Relaxed point defects in CdZn4Te4Se (Imm2)

Each is one defect in a periodic cell, named by the atoms that it adds and removes. Nearby atoms may have rearranged, and its site needn't be the most stable one. Unless it was free, the lattice is the bulk crystal's, which may come from another functional.

V in place of one Cd atom (Cd4Se5Te20VZn20, charge +3), relaxed in HSE06:
50
Lattice="-8.6075 0 6.0972 2.1519 10.7086 3.0486 -4.3038 0 -12.1944" pbc="T T T"
Te -4.33 1.975 -10.674
Zn -6.545 2.048 -8.925
Te -2.144 8.712 -7.605
Te -6.392 4.194 -7.429
Cd -4.299 0.001 -6.06
Zn -8.585 4.348 -5.96
Zn -4.266 4.321 -5.868
Zn -4.378 8.645 -5.882
Se -4.295 10.7 -4.595
Te -8.592 2.239 -4.403
Te -8.556 6.462 -4.386
Te -4.238 6.489 -4.398
Te -4.268 2.18 -4.322
Zn -10.736 6.307 -2.974
V -10.739 10.689 -3.048
Cd -6.401 10.704 -2.976
Zn -10.684 2.07 -2.87
Zn -6.448 2.08 -2.861
Zn -2.106 2.155 -2.865
Zn -6.401 6.347 -2.873
Zn -2.129 6.399 -2.825
Se -10.793 0.021 -1.563
Se -6.426 0.001 -1.559
Te -10.777 4.251 -1.364
Te -6.453 4.226 -1.342
Te -2.2 4.239 -1.294
Te -6.433 8.476 -1.34
Te -2.122 8.525 -1.268
Cd -8.601 0.012 -0.049
Cd -4.381 0.002 0.071
Zn -8.602 4.353 0.146
Zn -0.018 4.41 0.088
Zn -4.361 4.37 0.223
Zn 0.039 8.543 0.187
Zn -4.294 8.632 0.2
Zn -8.526 8.678 0.196
Te -8.617 2.197 1.702
Te -8.659 6.492 1.666
Te -4.323 6.49 1.738
Se 0.291 10.697 1.731
Te -4.346 2.202 1.76
Te -0.042 6.432 1.762
Zn -6.528 2.143 3.239
Zn -6.503 6.396 3.185
Zn -2.212 6.336 3.272
Te -6.461 4.265 4.759
Te -6.477 8.531 4.752
Te -2.184 8.5 4.802
Zn -4.375 8.563 6.272
Se -4.563 10.702 7.784

V in place of one Cd atom (Cd4Se5Te20VZn20, charge -3, atomic moments summing to 3 μB), relaxed in HSE06:
50
Lattice="-8.6075 0 6.0972 2.1519 10.7086 3.0486 -4.3038 0 -12.1944" pbc="T T T"
Te -4.322 2.104 -10.542
Zn -6.4 2.104 -8.981
Se -6.496 0.013 -7.683
Te -2.126 8.661 -7.532
Te -6.437 4.25 -7.398
Cd -4.335 0.001 -6.143
Zn -4.21 8.65 -5.964
Zn -8.601 4.346 -5.883
Zn -4.269 4.373 -5.883
Te -8.636 2.201 -4.373
Te -4.324 2.218 -4.377
Te -8.618 6.491 -4.377
Te -4.288 6.5 -4.362
Cd -6.508 10.707 -3.1
Zn -10.83 2.087 -2.876
Zn -6.48 2.059 -2.863
Zn -6.457 6.385 -2.855
Zn -2.178 2.051 -2.834
Zn -2.145 6.347 -2.82
Zn -10.756 6.451 -2.785
Se -10.763 0.005 -1.559
Te -6.476 4.234 -1.332
Te -2.149 4.218 -1.29
Te -10.745 4.253 -1.326
Te -6.489 8.51 -1.316
Te -2.16 8.498 -1.314
Cd -4.245 0.003 -0.058
Cd -8.615 0.003 -0.016
Zn -8.611 4.319 0.232
Zn -4.32 4.316 0.2
Zn -8.68 8.631 0.178
Zn -4.327 8.627 0.182
Zn -0.012 8.644 0.217
Zn 0.01 4.284 0.255
Se -4.295 10.693 1.501
Se 0.076 10.705 1.501
Te -4.288 2.19 1.746
Te -8.61 6.469 1.745
Te -4.32 6.455 1.73
Te 0.018 6.46 1.739
Te -8.615 2.19 1.769
Zn -2.144 6.368 3.239
Zn -6.445 2.027 3.268
Zn -6.469 6.354 3.276
Te -6.447 4.209 4.79
Te -6.455 8.492 4.795
Te -2.109 8.501 4.761
V -8.595 0.054 5.957
Zn -4.268 8.652 6.267
Se -4.367 10.675 7.597

V in place of one Cd atom (Cd4Se5Te20VZn20, charge -2, atomic moments summing to 3.6 μB), loosely relaxed in HSE06:
50
Lattice="-8.6075 0 6.0972 2.1519 10.7086 3.0486 -4.3038 0 -12.1944" pbc="T T T"
Te -4.324 2.112 -10.529
Zn -6.412 2.099 -8.981
Se -6.472 0.012 -7.662
Te -2.123 8.63 -7.499
Te -6.451 4.249 -7.408
Zn -4.225 8.649 -5.953
Zn -8.61 4.357 -5.888
Zn -4.294 4.367 -5.893
Te -8.633 2.207 -4.373
Te -4.325 2.214 -4.376
Te -8.617 6.491 -4.365
Te -4.294 6.496 -4.367
Cd -6.504 10.706 -3.097
Cd -2.175 10.706 -3.069
Zn -10.829 2.085 -2.881
Zn -6.484 2.058 -2.874
Zn -6.458 6.371 -2.855
Zn -2.172 2.051 -2.842
Zn -2.151 6.345 -2.831
Zn -10.758 6.438 -2.79
Se -2.079 0.008 -1.544
Te -10.755 4.243 -1.326
Te -6.473 4.221 -1.332
Te -2.14 4.215 -1.301
Te -6.481 8.504 -1.323
Te -2.151 8.494 -1.313
Cd -4.25 0.007 -0.053
Zn -8.617 4.32 0.216
Zn -4.308 4.328 0.192
Zn -8.663 8.62 0.18
Zn -4.324 8.633 0.173
Zn 0.001 8.66 0.218
Zn 0.009 4.296 0.255
Se -8.619 10.707 1.496
Se -4.308 10.697 1.505
Te -4.296 2.2 1.731
Te -8.605 6.463 1.742
Te -4.307 6.472 1.722
Te 0.02 6.476 1.732
Te -8.608 2.189 1.759
Cd -6.474 10.707 3.045
Zn -2.137 6.379 3.239
Zn -6.444 2.032 3.261
Zn -6.457 6.354 3.264
Te -6.456 4.215 4.781
Te -6.451 8.494 4.786
Te -2.119 8.509 4.764
V -8.592 0.032 5.991
Zn -4.275 8.654 6.276
Se -4.362 10.682 7.597

Cr in place of one Zn atom (Cd5CrSe5Te20Zn19, charge +4, atomic moments summing to 3.3 μB), relaxed in r2SCAN+rVV10:
50
Lattice="-8.6075 0 6.0972 2.1519 10.7086 3.0486 -4.3038 0 -12.1944" pbc="T T T"
Te -4.319 2.2 -10.46
Zn -6.461 2.061 -8.951
Te -6.431 4.235 -7.422
Te -2.158 8.505 -7.416
Cd -12.868 0.002 -6.099
Cd -8.607 0.01 -6.114
Cd -4.277 0.021 -6.104
Zn -8.592 4.323 -5.916
Zn -4.311 4.347 -5.887
Zn -4.321 8.651 -5.907
Se -4.282 10.702 -4.577
Te -8.61 2.204 -4.353
Te -4.33 2.205 -4.359
Te -8.583 6.464 -4.369
Te -4.273 6.495 -4.346
Zn -10.779 2.043 -2.884
Zn -2.166 2.149 -2.926
Zn -2.116 6.323 -2.868
Zn -10.731 6.374 -2.855
Zn -6.475 2.067 -2.846
Zn -6.453 6.374 -2.85
Se -2.168 0.022 -1.582
Te -10.778 4.227 -1.349
Te -6.451 4.231 -1.317
Te -2.169 4.225 -1.302
Te -6.413 8.508 -1.313
Te -2.068 8.486 -1.257
Cd -8.633 0.029 -0.01
Cd -4.345 0.006 0.026
Zn 0.009 4.272 0.128
Zn -8.638 4.342 0.154
Zn -4.324 4.36 0.199
Zn -8.61 8.638 0.162
Zn -4.307 8.65 0.234
Cr 0.038 8.654 0.29
Se -8.603 10.69 1.485
Se -4.314 10.706 1.52
Te -8.604 2.215 1.722
Te -4.289 2.206 1.73
Te 0.004 6.433 1.703
Te -8.603 6.468 1.695
Te -4.318 6.478 1.75
Zn -6.451 2.085 3.206
Zn -6.491 6.316 3.21
Zn -2.188 6.376 3.259
Se -6.445 0.006 4.529
Te -6.43 4.219 4.772
Te -6.497 8.477 4.799
Te -2.159 8.497 4.786
Zn -4.294 8.634 6.309

Cr in place of one Zn atom (Cd5CrSe5Te20Zn19, charge +2, atomic moments summing to 1.9 μB), relaxed in r2SCAN+rVV10:
50
Lattice="-8.6075 0 6.0972 2.1519 10.7086 3.0486 -4.3038 0 -12.1944" pbc="T T T"
Te -4.309 2.205 -10.47
Zn -6.436 2.054 -8.932
Te -6.43 4.217 -7.415
Te -2.164 8.507 -7.418
Cd -12.859 -0.001 -6.087
Cd -8.603 0.006 -6.099
Cd -4.281 0.021 -6.108
Zn -8.582 4.347 -5.898
Zn -4.291 4.366 -5.888
Zn -4.311 8.642 -5.905
Se -4.285 10.691 -4.581
Te -8.606 2.205 -4.376
Te -4.329 2.2 -4.363
Te -8.584 6.477 -4.371
Te -4.292 6.496 -4.353
Zn -10.751 2.083 -2.883
Zn -6.481 2.081 -2.851
Zn -2.167 2.139 -2.924
Zn -2.125 6.317 -2.902
Zn -10.698 6.378 -2.832
Zn -6.442 6.363 -2.839
Se -2.173 0.007 -1.581
Se -6.471 0 -1.538
Te -10.78 4.223 -1.337
Te -6.455 4.226 -1.322
Te -2.178 4.234 -1.31
Te -6.419 8.504 -1.325
Te -2.07 8.481 -1.26
Cd -8.646 0.042 -0.026
Cd -4.36 0.007 0.033
Zn 0.007 4.277 0.127
Zn -8.592 8.646 0.15
Zn -8.618 4.342 0.153
Zn -4.339 4.329 0.212
Zn -4.326 8.638 0.232
Cr 0.027 8.642 0.291
Se -8.617 10.703 1.472
Te -8.61 2.216 1.725
Te -4.275 2.203 1.746
Te 0.008 6.433 1.719
Te -8.612 6.484 1.685
Te -4.318 6.479 1.747
Zn -6.446 2.075 3.211
Zn -6.502 6.312 3.204
Zn -2.203 6.353 3.278
Se -6.45 0.011 4.526
Te -6.427 4.226 4.77
Te -6.509 8.488 4.793
Te -2.161 8.497 4.776
Zn -4.296 8.632 6.322

Cr in place of one Zn atom (Cd5CrSe5Te20Zn19, atomic moments summing to 3.3 μB), relaxed in r2SCAN+rVV10:
50
Lattice="-8.6075 0 6.0972 2.1519 10.7086 3.0486 -4.3038 0 -12.1944" pbc="T T T"
Te -4.286 2.134 -10.456
Zn -6.453 2.053 -8.966
Te -2.157 8.479 -7.45
Te -6.451 4.209 -7.435
Cd -8.599 0 -6.099
Zn -8.599 4.328 -5.91
Zn -4.308 4.376 -5.914
Zn -4.292 8.635 -5.927
Se -4.296 10.696 -4.603
Te -8.606 2.198 -4.362
Te -4.326 2.238 -4.378
Te -8.58 6.468 -4.389
Te -4.3 6.498 -4.37
Cd -2.158 10.707 -3.023
Zn -2.167 2.223 -2.9
Zn -10.741 6.326 -2.873
Zn -6.449 6.352 -2.852
Zn -10.744 2.05 -2.838
Zn -6.463 2.068 -2.847
Zn -2.163 6.427 -2.83
Se -2.136 0.15 -1.611
Se -6.49 0.001 -1.534
Te -10.75 4.212 -1.313
Te -6.455 4.227 -1.315
Te -2.167 4.29 -1.303
Te -6.497 8.495 -1.329
Te -2.212 8.528 -1.263
Cd -4.29 0.015 -0.053
Zn 0.011 4.223 0.168
Zn -8.602 4.377 0.208
Zn -4.32 4.366 0.216
Zn -8.635 8.637 0.184
Zn -4.377 8.649 0.186
Cr -0.007 8.636 0.339
Se -8.61 10.689 1.523
Te -8.604 2.229 1.723
Te -4.291 2.198 1.71
Te 0.02 6.33 1.705
Te -4.328 6.498 1.747
Te -8.612 6.505 1.75
Cd -6.473 10.685 3.1
Zn -6.441 2.054 3.212
Zn -2.151 6.333 3.218
Zn -6.467 6.376 3.282
Te -2.101 8.496 4.721
Te -6.441 4.197 4.759
Te -6.419 8.488 4.848
Zn -4.226 8.617 6.252
Se -4.273 10.689 7.565
Cd -6.441 10.682 9.093

Cr in place of one Zn atom (Cd5CrSe5Te20Zn19, charge -2, atomic moments summing to 3.2 μB), relaxed in r2SCAN+rVV10:
50
Lattice="-8.6075 0 6.0972 2.1519 10.7086 3.0486 -4.3038 0 -12.1944" pbc="T T T"
Te -4.275 2.193 -10.454
Zn -6.444 2.08 -8.972
Te -6.46 4.213 -7.404
Te -2.149 8.49 -7.429
Zn -8.614 4.338 -5.893
Zn -4.302 4.332 -5.888
Zn -4.302 8.623 -5.93
Se -4.313 10.708 -4.649
Te -8.61 2.202 -4.358
Te -4.299 2.204 -4.358
Te -8.617 6.479 -4.377
Te -4.322 6.468 -4.381
Cd -6.452 10.704 -3.072
Cd -2.183 10.706 -3.071
Zn -6.451 2.066 -2.858
Zn -6.468 6.361 -2.854
Zn -10.746 2.063 -2.823
Zn -2.145 2.13 -2.843
Zn -10.77 6.326 -2.838
Zn -2.178 6.399 -2.848
Se -2.158 0.132 -1.499
Te -2.204 8.516 -1.356
Te -10.74 4.212 -1.283
Te -6.454 4.224 -1.318
Te -2.136 4.267 -1.31
Te -6.492 8.492 -1.319
Cd -4.312 0.024 -0.018
Zn -4.317 8.626 0.142
Zn -8.587 4.333 0.235
Zn -4.294 4.345 0.185
Zn 0.018 4.34 0.225
Zn -8.624 8.62 0.206
Cr -0.032 8.691 0.248
Se -8.602 10.693 1.508
Se -4.307 10.695 1.469
Te -8.599 2.185 1.737
Te -4.311 2.223 1.738
Te -8.604 6.47 1.75
Te -4.282 6.472 1.707
Te 0.014 6.431 1.758
Cd -6.437 10.668 3.05
Zn -2.126 6.331 3.237
Zn -6.415 6.385 3.239
Zn -6.454 2.066 3.255
Te -2.135 8.496 4.743
Te -6.451 4.23 4.768
Te -6.435 8.483 4.759
Cd -8.6 0.003 6.072
Zn -4.298 8.62 6.225
Se -4.297 10.684 7.563

Cr in place of one Zn atom (Cd5CrSe5Te20Zn19, charge -1, atomic moments summing to 3.8 μB), relaxed in r2SCAN+rVV10:
50
Lattice="-8.6075 0 6.0972 2.1519 10.7086 3.0486 -4.3038 0 -12.1944" pbc="T T T"
Te -4.284 2.181 -10.441
Zn -6.461 2.073 -8.972
Te -6.474 4.204 -7.407
Te -2.149 8.485 -7.421
Zn -8.625 4.337 -5.896
Zn -4.308 4.332 -5.912
Zn -4.306 8.625 -5.931
Se -4.328 10.705 -4.629
Te -8.611 2.193 -4.361
Te -4.293 2.206 -4.378
Te -8.616 6.479 -4.374
Te -4.314 6.467 -4.393
Cd -6.468 10.702 -3.059
Cd -2.183 10.696 -3.06
Zn -6.44 2.072 -2.874
Zn -6.463 6.363 -2.864
Zn -2.171 6.4 -2.851
Zn -10.749 2.052 -2.831
Zn -2.147 2.134 -2.848
Zn -10.774 6.317 -2.835
Se -6.452 0.002 -1.58
Se -2.155 0.136 -1.499
Te -2.187 8.517 -1.354
Te -10.732 4.195 -1.287
Te -6.444 4.227 -1.328
Te -2.137 4.268 -1.316
Te -6.486 8.498 -1.323
Cd -4.305 0.026 -0.01
Zn -4.305 8.644 0.136
Zn -8.578 4.336 0.223
Zn 0.004 4.333 0.233
Zn -4.288 4.367 0.188
Zn -8.623 8.62 0.199
Cr -0.011 8.684 0.256
Se -8.606 10.689 1.513
Te -8.598 2.188 1.731
Te -4.316 2.231 1.737
Te -8.597 6.474 1.742
Te -4.281 6.492 1.707
Te 0.015 6.425 1.766
Cd 2.141 10.704 3.04
Cd -6.432 10.67 3.053
Zn -2.13 6.327 3.238
Zn -6.414 6.385 3.24
Zn -6.458 2.07 3.256
Te -6.464 4.23 4.774
Te -6.427 8.487 4.759
Te -2.131 8.492 4.751
Zn -4.297 8.62 6.23
Se -4.306 10.685 7.581

Cr in place of one Zn atom (Cd5CrSe5Te20Zn19, charge +1, atomic moments summing to 2.6 μB), relaxed in r2SCAN+rVV10:
50
Lattice="-8.6075 0 6.0972 2.1519 10.7086 3.0486 -4.3038 0 -12.1944" pbc="T T T"
Te -4.287 2.232 -10.437
Zn -6.449 2.047 -8.952
Te -6.45 4.204 -7.426
Te -2.161 8.501 -7.416
Cd -8.575 0.008 -6.093
Cd -12.786 0.029 -6.037
Zn -8.598 4.348 -5.898
Zn -4.301 4.33 -5.913
Zn -4.314 8.637 -5.917
Se -4.268 10.687 -4.587
Te -8.595 2.206 -4.366
Te -4.306 2.184 -4.365
Te -8.6 6.487 -4.378
Te -4.333 6.467 -4.399
Cd -2.12 10.686 -3.031
Zn -10.735 2.087 -2.853
Zn -6.458 2.063 -2.851
Zn -2.14 2.128 -2.906
Zn -2.191 6.302 -2.917
Zn -10.75 6.389 -2.869
Zn -6.458 6.354 -2.847
Se -2.032 0.066 -1.522
Te -10.767 4.244 -1.338
Te -6.455 4.221 -1.324
Te -2.186 4.225 -1.315
Te -2.183 8.405 -1.319
Te -6.461 8.497 -1.326
Cd -8.608 0.022 -0.006
Zn -0.011 4.299 0.143
Zn -4.335 4.339 0.217
Zn -8.613 4.379 0.166
Zn -8.611 8.638 0.179
Zn -4.356 8.606 0.213
Cr -0.074 8.708 0.261
Se -8.599 10.705 1.494
Se -4.294 10.687 1.5
Te -8.599 2.234 1.708
Te -4.279 2.184 1.716
Te -8.623 6.491 1.725
Te -0.015 6.453 1.685
Te -4.35 6.474 1.769
Cd -2.123 10.703 3.02
Zn -6.44 2.079 3.205
Zn -2.191 6.342 3.254
Zn -6.516 6.356 3.276
Se -6.41 0.02 4.53
Te -6.444 4.213 4.774
Te -6.496 8.514 4.838
Te -2.153 8.498 4.755
Zn -4.282 8.651 6.301

Cr in place of one Zn atom (Cd5CrSe5Te20Zn19, charge +2, atomic moments summing to 2 μB), relaxed in HSE06:
50
Lattice="-8.6075 0 6.0972 2.1519 10.7086 3.0486 -4.3038 0 -12.1944" pbc="T T T"
Te -4.314 2.196 -10.465
Zn -6.444 2.061 -8.933
Te -6.428 4.222 -7.413
Te -2.161 8.505 -7.421
Cd -8.603 0.01 -6.098
Cd -4.283 0.018 -6.1
Zn -8.584 4.353 -5.899
Zn -4.29 4.368 -5.893
Zn -4.306 8.641 -5.905
Se -4.282 10.695 -4.573
Te -8.605 2.217 -4.377
Te -4.335 2.199 -4.374
Te -8.582 6.474 -4.366
Te -4.289 6.493 -4.359
Cd -10.722 10.706 -3.042
Zn -10.75 2.083 -2.884
Zn -6.48 2.076 -2.856
Zn -2.171 2.15 -2.935
Zn -2.125 6.326 -2.891
Zn -10.702 6.375 -2.838
Zn -6.436 6.363 -2.841
Se -2.181 0.033 -1.58
Te -10.775 4.225 -1.341
Te -6.462 4.222 -1.329
Te -2.173 4.239 -1.311
Te -6.427 8.507 -1.327
Te -2.045 8.486 -1.242
Cd -8.65 0.042 -0.018
Cd -4.36 0.006 0.034
Zn 0.009 4.258 0.117
Zn -8.617 4.346 0.154
Zn -4.339 4.34 0.201
Zn -8.594 8.644 0.153
Zn -4.321 8.642 0.222
Cr 0.046 8.634 0.317
Se -8.622 10.705 1.483
Se -4.322 10.705 1.523
Te -8.604 2.218 1.728
Te -4.281 2.216 1.735
Te 0.009 6.395 1.71
Te -8.615 6.48 1.692
Te -4.317 6.488 1.74
Zn -6.445 2.072 3.215
Zn -6.501 6.302 3.202
Zn -2.2 6.353 3.267
Se -6.456 0.006 4.539
Te -6.429 4.225 4.766
Te -6.51 8.477 4.791
Te -2.161 8.492 4.776
Zn -4.298 8.63 6.32

Cr in place of one Zn atom (Cd5CrSe5Te20Zn19, charge +1, atomic moments summing to 2.7 μB), relaxed in HSE06:
50
Lattice="-8.6075 0 6.0972 2.1519 10.7086 3.0486 -4.3038 0 -12.1944" pbc="T T T"
Te -4.288 2.237 -10.429
Zn -6.452 2.049 -8.95
Te -6.45 4.209 -7.43
Te -2.154 8.499 -7.417
Cd -8.573 0.009 -6.091
Cd -12.785 0.032 -6.025
Zn -4.304 4.328 -5.917
Zn -8.598 4.353 -5.901
Zn -4.312 8.637 -5.918
Se -4.264 10.687 -4.576
Te -8.595 2.218 -4.366
Te -4.306 2.184 -4.364
Te -8.6 6.483 -4.378
Te -4.332 6.466 -4.406
Cd -2.12 10.683 -3.022
Zn -6.46 2.064 -2.852
Zn -2.136 2.117 -2.902
Zn -2.189 6.287 -2.925
Zn -10.755 6.393 -2.879
Zn -6.455 6.354 -2.853
Zn -10.733 2.087 -2.847
Se -2.024 0.045 -1.52
Te -6.459 4.221 -1.331
Te -2.18 4.222 -1.315
Te -10.765 4.256 -1.344
Te -2.182 8.386 -1.323
Te -6.461 8.497 -1.329
Cd -8.609 0.028 0.002
Zn -0.006 4.299 0.14
Zn -4.335 4.346 0.212
Zn -8.609 4.377 0.168
Zn -8.609 8.638 0.181
Zn -4.352 8.614 0.213
Cr -0.087 8.697 0.238
Se -8.601 10.704 1.507
Se -4.292 10.689 1.517
Te -8.593 2.232 1.715
Te -4.28 2.191 1.711
Te -8.618 6.487 1.724
Te -0.03 6.464 1.669
Te -4.349 6.482 1.762
Cd -2.118 10.7 3.024
Zn -6.437 2.076 3.209
Zn -2.195 6.348 3.251
Zn -6.514 6.358 3.279
Se -6.415 0.012 4.541
Te -6.445 4.216 4.768
Te -6.511 8.525 4.844
Te -2.158 8.497 4.756
Zn -4.288 8.645 6.302

Cr in place of one Zn atom (Cd5CrSe5Te20Zn19, atomic moments summing to 3.3 μB), relaxed in HSE06:
50
Lattice="-8.6075 0 6.0972 2.1519 10.7086 3.0486 -4.3038 0 -12.1944" pbc="T T T"
Te -4.288 2.123 -10.458
Zn -6.453 2.055 -8.97
Te -2.156 8.478 -7.455
Te -6.457 4.21 -7.435
Cd -8.601 0 -6.099
Zn -8.604 4.332 -5.909
Zn -4.311 4.37 -5.918
Zn -4.29 8.641 -5.93
Se -4.294 10.7 -4.593
Te -8.608 2.204 -4.363
Te -4.334 2.233 -4.379
Te -8.583 6.465 -4.384
Te -4.295 6.497 -4.382
Cd -2.162 10.707 -3.014
Zn -2.169 2.215 -2.91
Zn -10.742 6.323 -2.874
Zn -6.444 6.356 -2.86
Zn -10.748 2.055 -2.84
Zn -6.468 2.073 -2.847
Zn -2.164 6.429 -2.825
Se -2.138 0.15 -1.601
Se -6.488 0.001 -1.525
Te -10.748 4.216 -1.315
Te -6.456 4.234 -1.321
Te -2.16 4.284 -1.311
Te -6.5 8.495 -1.328
Te -2.198 8.529 -1.25
Cd -4.291 0.016 -0.047
Zn 0.012 4.21 0.164
Zn -8.599 4.377 0.205
Zn -4.316 4.365 0.208
Zn -8.639 8.635 0.185
Zn -4.375 8.645 0.191
Cr 0.021 8.636 0.34
Se -8.618 10.692 1.528
Te -8.6 2.232 1.727
Te -4.292 2.201 1.707
Te 0.018 6.325 1.698
Te -4.331 6.494 1.739
Te -8.615 6.499 1.753
Cd -6.477 10.692 3.101
Zn -6.441 2.058 3.213
Zn -2.152 6.331 3.211
Zn -6.466 6.373 3.284
Te -2.102 8.495 4.716
Te -6.446 4.198 4.757
Te -6.408 8.494 4.844
Zn -4.219 8.62 6.26
Se -4.282 10.693 7.577
Cd -6.448 10.682 9.1

Cr in place of one Zn atom (Cd5CrSe5Te20Zn19, charge -1, atomic moments summing to 3.8 μB), relaxed in HSE06:
50
Lattice="-8.6075 0 6.0972 2.1519 10.7086 3.0486 -4.3038 0 -12.1944" pbc="T T T"
Te -4.283 2.178 -10.442
Zn -6.467 2.074 -8.983
Se -6.478 0.003 -7.664
Te -6.476 4.199 -7.408
Te -2.149 8.479 -7.427
Zn -8.628 4.345 -5.895
Zn -4.313 4.337 -5.916
Zn -4.306 8.635 -5.935
Te -8.608 2.204 -4.364
Te -4.293 2.208 -4.376
Te -8.618 6.478 -4.371
Te -4.316 6.476 -4.401
Cd -6.47 10.702 -3.055
Cd -2.184 10.695 -3.051
Zn -6.442 2.072 -2.872
Zn -6.463 6.362 -2.872
Zn -2.173 6.409 -2.858
Zn -10.749 2.059 -2.835
Zn -2.145 2.123 -2.838
Zn -10.775 6.312 -2.841
Se -6.449 0.002 -1.562
Se -2.153 0.119 -1.492
Te -2.185 8.512 -1.352
Te -10.73 4.2 -1.289
Te -6.45 4.227 -1.334
Te -2.127 4.281 -1.322
Te -6.486 8.49 -1.322
Cd -4.299 0.02 -0.006
Zn -4.3 8.644 0.14
Zn -8.578 4.339 0.225
Zn 0.007 4.336 0.237
Zn -4.287 4.364 0.181
Zn -8.628 8.624 0.197
Cr 0.007 8.656 0.244
Se -8.61 10.696 1.519
Te -8.598 2.193 1.735
Te -4.328 2.229 1.729
Te -8.594 6.475 1.742
Te -4.277 6.49 1.701
Te 0.012 6.418 1.769
Cd 2.135 10.703 3.045
Cd -6.435 10.674 3.058
Zn -2.128 6.326 3.236
Zn -6.41 6.379 3.238
Zn -6.461 2.074 3.257
Te -6.414 8.483 4.749
Te -2.136 8.494 4.747
Te -6.47 4.231 4.775
Zn -4.296 8.623 6.234
Se -4.311 10.688 7.592

Cr in place of one Zn atom (Cd5CrSe5Te20Zn19, charge +4, atomic moments summing to 3.4 μB), relaxed in HSE06:
50
Lattice="-8.6075 0 6.0972 2.1519 10.7086 3.0486 -4.3038 0 -12.1944" pbc="T T T"
Te -4.322 2.2 -10.457
Zn -6.461 2.067 -8.949
Te -6.427 4.241 -7.429
Te -2.157 8.506 -7.415
Cd -12.874 0.007 -6.094
Cd -8.607 0.014 -6.114
Cd -4.278 0.023 -6.103
Zn -8.583 4.328 -5.918
Zn -4.315 4.345 -5.896
Zn -4.323 8.649 -5.907
Se -4.283 10.703 -4.568
Te -4.336 2.205 -4.367
Te -8.583 6.46 -4.366
Te -4.268 6.491 -4.353
Te -8.611 2.214 -4.348
Zn -10.784 2.047 -2.881
Zn -2.168 2.155 -2.937
Zn -2.112 6.329 -2.87
Zn -10.731 6.374 -2.853
Zn -6.452 6.376 -2.859
Zn -6.476 2.069 -2.846
Se -2.174 0.033 -1.576
Te -10.774 4.235 -1.352
Te -6.453 4.235 -1.325
Te -2.172 4.228 -1.306
Te -6.41 8.511 -1.316
Te -2.053 8.491 -1.249
Cd -8.637 0.035 -0.009
Cd -4.351 0.004 0.03
Zn 0.01 4.255 0.113
Zn -8.634 4.345 0.154
Zn -4.328 4.361 0.197
Zn -8.61 8.636 0.164
Zn -4.301 8.651 0.232
Cr 0.054 8.646 0.308
Se -8.607 10.691 1.492
Se -4.318 10.705 1.53
Te -8.598 2.216 1.721
Te -4.289 2.207 1.727
Te 0.002 6.399 1.702
Te -8.602 6.463 1.693
Te -4.325 6.48 1.743
Zn -6.449 2.083 3.208
Zn -6.492 6.298 3.209
Zn -2.199 6.376 3.255
Se -6.449 0.007 4.545
Te -6.425 4.216 4.773
Te -6.49 8.47 4.792
Te -2.165 8.494 4.787
Zn -4.294 8.637 6.317

Cr in place of one Zn atom (Cd5CrSe5Te20Zn19, charge -2, atomic moments summing to 3.3 μB), loosely relaxed in HSE06:
50
Lattice="-8.6075 0 6.0972 2.1519 10.7086 3.0486 -4.3038 0 -12.1944" pbc="T T T"
Te -4.275 2.19 -10.452
Zn -6.448 2.08 -8.976
Se -6.465 0.004 -7.68
Te -6.465 4.211 -7.407
Te -2.147 8.49 -7.43
Zn -8.613 4.34 -5.888
Zn -4.308 4.335 -5.898
Zn -4.301 8.634 -5.933
Te -8.608 2.203 -4.359
Te -4.297 2.209 -4.359
Te -8.616 6.479 -4.377
Te -4.324 6.472 -4.394
Cd -6.457 10.701 -3.066
Cd -2.183 10.706 -3.061
Zn -6.45 2.071 -2.859
Zn -6.467 6.361 -2.862
Zn -2.181 6.408 -2.859
Zn -10.744 2.068 -2.824
Zn -2.145 2.12 -2.829
Zn -10.768 6.327 -2.84
Se -2.157 0.113 -1.492
Te -2.216 8.515 -1.36
Te -10.741 4.218 -1.289
Te -6.457 4.228 -1.323
Te -2.132 4.275 -1.317
Te -6.493 8.489 -1.321
Cd -4.307 0.02 -0.013
Zn -4.319 8.63 0.148
Zn -8.59 4.337 0.229
Zn -4.292 4.35 0.18
Zn 0.016 4.337 0.228
Zn -8.625 8.625 0.205
Cr -0.01 8.661 0.227
Se -8.605 10.697 1.517
Se -4.307 10.7 1.485
Te -8.602 2.191 1.739
Te -4.315 2.225 1.732
Te -8.604 6.468 1.745
Te -4.281 6.472 1.706
Te 0.012 6.415 1.768
Cd -6.439 10.672 3.056
Zn -2.128 6.327 3.237
Zn -6.415 6.373 3.235
Zn -6.455 2.072 3.253
Te -6.407 8.477 4.741
Te -2.137 8.493 4.743
Te -6.452 4.229 4.771
Cd -8.607 0.002 6.079
Zn -4.292 8.625 6.233
Se -4.304 10.691 7.577

Sb in place of one Zn atom (Cd5SbSe5Te20Zn19, charge +3), relaxed in r2SCAN+rVV10:
50
Lattice="-8.6075 0 6.0972 2.1519 10.7086 3.0486 -4.3038 0 -12.1944" pbc="T T T"
Te -4.29 2.098 -10.425
Zn -6.555 2.073 -8.891
Te -6.444 4.208 -7.392
Te -2.165 8.519 -7.405
Cd -4.294 0.011 -6.076
Zn -4.279 4.348 -5.869
Zn -4.314 8.632 -5.9
Zn -8.512 4.351 -5.774
Se -8.561 10.678 -4.61
Se -4.266 10.706 -4.611
Te -8.579 2.169 -4.384
Te -8.582 6.516 -4.369
Te -4.311 6.485 -4.371
Te -4.304 2.219 -4.341
Cd -6.411 10.677 -3.059
Zn -2.119 1.92 -2.956
Zn -2.141 6.46 -2.919
Zn -10.627 2.105 -2.804
Zn -6.455 2.054 -2.848
Zn -10.635 6.36 -2.785
Zn -6.44 6.383 -2.833
Se -10.802 0.012 -1.579
Te -2.305 4.191 -1.433
Te -10.753 4.231 -1.301
Te -6.463 4.224 -1.349
Te -6.448 8.505 -1.319
Te -2.173 8.498 -1.307
Zn -0.001 8.715 0.082
Zn -8.585 4.369 0.19
Sb -0.015 4.357 0.169
Zn -8.588 8.66 0.157
Zn -4.327 8.666 0.183
Zn -4.424 4.362 0.269
Se -4.323 10.707 1.495
Se -0.023 10.677 1.517
Te -8.605 2.207 1.691
Te -4.306 2.204 1.726
Te -8.608 6.501 1.699
Te -4.308 6.499 1.725
Te 0.005 6.586 1.841
Cd -6.49 10.706 3.001
Cd -2.206 10.701 3.04
Zn -6.489 1.938 3.151
Zn -6.482 6.459 3.189
Zn -2.267 6.336 3.324
Te -6.317 4.208 4.694
Te -6.444 8.516 4.771
Te -2.129 8.501 4.765
Zn -4.289 8.631 6.252
Cd -6.429 10.594 9.034
